Relaxed structures: Pnma Co2Si(101) on I41/amd ScVO4(101)

3 cells of Co2Si(101) on 3 of ScVO4(101), with [1-1-1] along [10-1]; the film is strained by +1.5% and −1.7% in the plane and +0.3% along its normal. The learned potential PET-MAD placed the film on the substrate, for up to three pairs of terminations. DFT then relaxed up to 6 Å on each side of the interface, with the rest of the substrate held and the rest of the film rigid, and the same atoms of each slab alone.

The interface (72 Co, 96 O, 24 Sc, 36 Si and 24 V atoms), relaxed in r2SCAN+rVV10:
252
Lattice="7.3299 5.4402 0 -9.7215 5.4402 0 0 0 43.2" pbc="T T F"
O -0.116 2.417 6.853
O -7.45 4.631 6.856
O -1.766 4.631 6.856
O 3.918 4.631 6.856
O -4.153 7.858 6.853
O 1.531 7.858 6.853
Sc 1.305 0.971 7.098
Sc -2.733 6.411 7.098
Sc 2.951 6.411 7.098
O -4.448 5.14 7.368
O 1.235 5.14 7.368
O 6.919 5.14 7.368
O -2.812 2.129 7.551
V -1.431 3.157 7.621
V 4.252 3.157 7.621
O -6.85 7.569 7.551
O -1.166 7.569 7.551
V 0.215 8.597 7.621
V -4.346 5.213 9.013
V 1.338 5.213 9.013
V 7.021 5.213 9.013
O 1.099 0.815 9.104
O -2.939 6.256 9.104
O 2.745 6.256 9.104
O -1.292 3.26 9.352
O 4.392 3.26 9.352
O 0.354 8.7 9.352
O -4.168 3.7 9.766
O 1.516 3.7 9.766
O -5.741 5.824 9.767
O -0.058 5.824 9.767
O 5.626 5.824 9.767
O -2.522 9.14 9.766
Sc -3.075 1.938 10.078
Sc 2.608 1.938 10.078
Sc -1.429 7.378 10.078
Sc -6.004 3.981 11.18
Sc -0.32 3.982 11.18
Sc 5.363 3.982 11.18
O 0.699 2.161 11.551
O -7.452 5.482 11.551
O -1.768 5.482 11.551
O 3.916 5.482 11.551
O -3.339 7.601 11.551
O 2.345 7.601 11.551
O -2.133 2.635 11.781
O 3.551 2.635 11.781
O -0.487 8.075 11.781
V 0.901 0.668 12.334
O -4.505 5.093 12.268
O 1.179 5.093 12.268
O 6.862 5.093 12.268
V -3.137 6.109 12.334
V 2.547 6.109 12.334
V -1.941 2.778 13.469
V 3.743 2.778 13.469
O -6.257 3.793 13.535
O -0.573 3.793 13.535
O 5.111 3.793 13.535
V -0.295 8.218 13.469
O 1.092 0.811 14.022
O -2.945 6.251 14.022
O 2.739 6.251 14.022
O -1.75 1.29 14.28
O -3.309 3.392 14.28
O 2.374 3.392 14.28
O -5.787 6.731 14.28
O -0.103 6.731 14.28
O -1.663 8.832 14.28
Sc -4.783 4.887 14.604
Sc 0.901 4.887 14.604
Sc 6.584 4.887 14.604
Sc 2.096 1.556 15.739
Sc -1.941 6.996 15.739
Sc 3.743 6.996 15.739
O -5.061 3.051 16.063
O 0.623 3.051 16.063
O -6.621 5.152 16.063
O -0.937 5.152 16.063
O 4.747 5.153 16.063
O -3.415 8.491 16.063
O 0.259 0.192 16.321
O -3.779 5.632 16.321
O 1.905 5.632 16.321
O -2.114 2.65 16.808
O 3.57 2.65 16.808
O -0.468 8.09 16.808
V -6.429 3.665 16.874
V -0.745 3.665 16.874
V 4.938 3.665 16.874
V 0.45 0.334 18.009
V -3.587 5.774 18.009
V 2.096 5.774 18.009
O 1.818 1.35 18.075
O -2.219 6.79 18.075
O 3.465 6.79 18.075
O -6.26 3.811 18.569
O -0.591 3.784 18.576
O -4.595 9.209 18.565
O -0.935 0.932 18.784
O -3.394 4.285 18.798
O 2.266 4.26 18.751
O -4.962 6.365 18.841
O 0.709 6.397 18.786
O -1.752 9.708 18.788
Sc 3.276 2.469 19.13
Sc -2.388 2.421 19.165
Sc -0.72 7.888 19.204
Sc -5.168 4.592 20.163
Sc -3.582 9.961 20.23
Sc 0.353 4.433 20.297
O -4.242 2.728 20.575
O 1.494 2.694 20.613
O 4.673 6.048 20.587
O -2.484 8.098 20.591
O 4.123 3.245 20.845
O -6.584 6.044 20.814
O -0.906 6.064 20.786
O -1.439 3.135 20.924
O 0.481 8.756 20.979
O 1.878 5.539 21.199
O -9.337 5.692 21.164
V 3.231 6.628 21.307
O -3.606 5.537 21.386
V -7.986 6.71 21.52
V -2.307 6.677 21.541
O -3.777 9.606 22.337
V -5.236 8.677 22.513
V -1.297 3.079 22.651
O 0.143 4.043 22.728
V 0.53 8.806 22.68
O 3.263 6.742 22.968
O -4.997 7.133 23.045
Sc -2.422 10.817 23.181
O 1.557 1.378 23.26
Sc 1.63 5.278 23.299
O -2.258 6.833 23.279
O 0.464 7.144 23.324
O -0.918 9.456 23.262
O -1.308 1.508 23.378
O -5.554 4.368 23.389
O -2.604 3.81 23.513
O 3.285 3.945 23.548
Sc -3.824 5.477 23.563
Si 0.118 7.348 25.072
Co 1.153 1.344 25.208
Co 5.746 6.15 25.192
Co -0.911 9.426 25.178
Co -2.398 3.256 25.334
Co -5.724 4.748 25.272
Co -2.213 7.166 25.309
Si 3.502 5.899 25.426
Si -3.184 9.393 25.364
Co 4.293 3.801 25.462
Co 2.366 7.815 25.498
Co 1.231 5.55 25.788
Si -1.178 5.057 25.904
Si 1.872 3.312 25.959
Si -4.592 6.697 25.96
Si -0.705 2.204 26.601
Si -7.315 5.656 26.632
Si -4.015 4.021 26.685
Co 0.759 8.814 27.035
Co -2.353 10.7 27.001
Co 4.182 7.122 27.117
Co -6.195 7.726 27.238
Co -2.889 5.941 27.332
Co -3.715 8.388 27.292
Co 0.328 4.15 27.416
Co 2.876 4.775 27.437
Si 5.109 5.033 27.428
Co -0.445 6.607 27.377
Si -1.462 8.62 27.41
Si 1.881 6.855 27.576
Co 1.161 1.81 27.832
Co -5.364 5.412 27.822
Co -2.044 3.66 27.869
Co -1.274 1.274 28.693
Co -4.529 3.107 28.735
Co -7.788 4.862 28.714
Si 2.102 3.469 29.097
Si -1.138 5.332 29.11
Si -4.401 7.101 29.059
Co 4.374 3.714 29.208
Co -2.14 7.378 29.214
Co -2.879 9.812 29.222
Co 1.129 5.531 29.265
Co 3.628 6.2 29.27
Co 0.378 7.988 29.262
Co -6.629 6.902 29.534
Co -0.152 3.28 29.575
Co -3.386 5.111 29.551
Si 0.633 0.89 29.878
Si -2.6 2.714 29.875
Si -5.858 4.524 29.892
Si 5.244 5.296 30.642
Si 2.003 7.109 30.642
Si -1.237 8.922 30.642
Co 2.787 4.707 30.977
Co -0.453 6.52 30.977
Co -3.694 8.334 30.977
Co -0.982 1.817 31.274
Co 1.514 2.459 31.302
Co -4.223 3.631 31.274
Co -1.726 4.272 31.302
Co -7.463 5.444 31.274
Co -4.967 6.086 31.302
Si 0.535 4.5 31.444
Si -2.705 6.313 31.444
Si -5.946 8.127 31.444
Co 3.922 6.731 31.817
Co 0.681 8.544 31.817
Co -2.559 10.358 31.817
Co 4.733 4.388 32.652
Co 1.492 6.201 32.652
Co -1.748 8.014 32.652
Si 0.784 1.163 33.056
Si -2.456 2.976 33.056
Si -5.697 4.79 33.056
Co -0.205 3.191 33.179
Co 2.289 3.831 33.169
Co -3.446 5.004 33.179
Co -0.952 5.645 33.169
Co -6.686 6.818 33.179
Co -4.192 7.458 33.169
Co -1.461 0.957 33.502
Co -4.702 2.771 33.502
Co -7.942 4.584 33.502
Si 3.407 5.818 33.855
Si 0.166 7.632 33.855
Si -3.074 9.445 33.855
Si 3.967 3.031 34.467
Si 0.727 4.844 34.467
Si -2.514 6.657 34.467
Co 1.486 2.412 34.971
Co -1.754 4.225 34.971
Co -4.994 6.039 34.971
Co -3.022 1.969 35.182
Co -6.262 3.783 35.182
Co 5.042 4.938 35.21
Co -9.503 5.596 35.182
Co 1.801 6.752 35.21
Co -1.439 8.565 35.21
Si -0.774 2.181 35.409
Si -4.015 3.994 35.409
Si -7.255 5.808 35.409
Co 2.636 4.453 35.614
Co -0.604 6.266 35.614
Co -3.845 8.08 35.614
Co 0.236 3.973 36.372
Co -3.005 5.787 36.372
Co -6.245 7.6 36.372

The strained slab of Pnma Co2Si(101) alone (72 Co and 36 Si atoms), relaxed in r2SCAN+rVV10:
108
Lattice="7.3299 5.4402 0 -9.7215 5.4402 0 0 0 25.6" pbc="T T F"
Si 3.389 5.801 7.179
Si 0.149 7.615 7.179
Si -3.092 9.428 7.179
Co 0.81 1.231 7.357
Co -2.429 3.044 7.357
Co -5.671 4.856 7.357
Co 5.627 5.997 7.364
Co 2.387 7.811 7.364
Co -0.853 9.624 7.364
Co 4.36 3.736 7.584
Co 1.12 5.55 7.584
Co -2.121 7.364 7.584
Si 1.917 3.185 7.891
Si -1.324 4.999 7.892
Si -4.565 6.812 7.892
Si -0.785 2.181 8.657
Si -4.025 3.995 8.657
Si -7.265 5.809 8.656
Co 4.082 7.038 9.052
Co 0.842 8.851 9.052
Co -2.399 10.665 9.052
Co 0.315 4.131 9.33
Co 2.805 4.758 9.338
Co -2.925 5.945 9.33
Co -0.436 6.572 9.338
Co -6.166 7.758 9.331
Co -3.677 8.385 9.338
Si 5.065 4.994 9.449
Si 1.824 6.808 9.449
Si -1.416 8.621 9.449
Co 1.142 1.817 9.847
Co -2.099 3.631 9.847
Co -5.34 5.444 9.847
Co -1.312 1.248 10.701
Co -4.552 3.062 10.701
Co -7.793 4.875 10.701
Si 2.084 3.486 11.069
Si -1.156 5.299 11.069
Si -4.397 7.113 11.069
Co 4.347 3.72 11.219
Co 1.107 5.534 11.219
Co 3.596 6.168 11.236
Co -2.134 7.347 11.219
Co 0.356 7.981 11.236
Co -2.885 9.794 11.236
Co -0.164 3.276 11.545
Co -3.405 5.09 11.545
Co -6.645 6.903 11.546
Si 0.614 0.883 11.87
Si -2.627 2.697 11.87
Si -5.867 4.51 11.87
Si 5.226 5.283 12.631
Si 1.986 7.097 12.631
Si -1.255 8.91 12.631
Co 2.77 4.694 12.966
Co -0.471 6.508 12.966
Co -3.711 8.321 12.966
Co -1 1.805 13.262
Co 1.497 2.447 13.291
Co -4.24 3.618 13.262
Co -1.744 4.26 13.291
Co -7.481 5.432 13.262
Co -4.984 6.073 13.291
Si 0.518 4.487 13.432
Si -2.723 6.301 13.432
Si -5.963 8.114 13.432
Co 3.904 6.718 13.805
Co 0.664 8.532 13.805
Co -2.577 10.345 13.805
Co 4.715 4.375 14.64
Co 1.475 6.189 14.64
Co -1.766 8.002 14.64
Si 0.767 1.151 15.045
Si -2.473 2.964 15.045
Si -5.714 4.777 15.045
Co -0.223 3.179 15.168
Co 2.272 3.819 15.157
Co -3.463 4.992 15.168
Co -0.969 5.632 15.157
Co -6.704 6.805 15.168
Co -4.21 7.446 15.157
Co -1.479 0.945 15.491
Co -4.719 2.758 15.491
Co -7.96 4.572 15.491
Si 3.389 5.806 15.844
Si 0.149 7.619 15.844
Si -3.092 9.433 15.844
Si 3.95 3.018 16.456
Si 0.709 4.832 16.456
Si -2.531 6.645 16.456
Co 1.469 2.4 16.959
Co -1.771 4.213 16.959
Co -5.012 6.026 16.959
Co -3.039 1.957 17.171
Co -6.28 3.77 17.171
Co 5.024 4.926 17.198
Co -9.52 5.584 17.171
Co 1.784 6.739 17.198
Co -1.457 8.553 17.198
Si -0.792 2.168 17.398
Si -4.032 3.982 17.398
Si -7.273 5.795 17.398
Co 2.619 4.441 17.602
Co -0.622 6.254 17.602
Co -3.862 8.067 17.602
Co 0.218 3.961 18.361
Co -3.022 5.774 18.361
Co -6.262 7.588 18.361
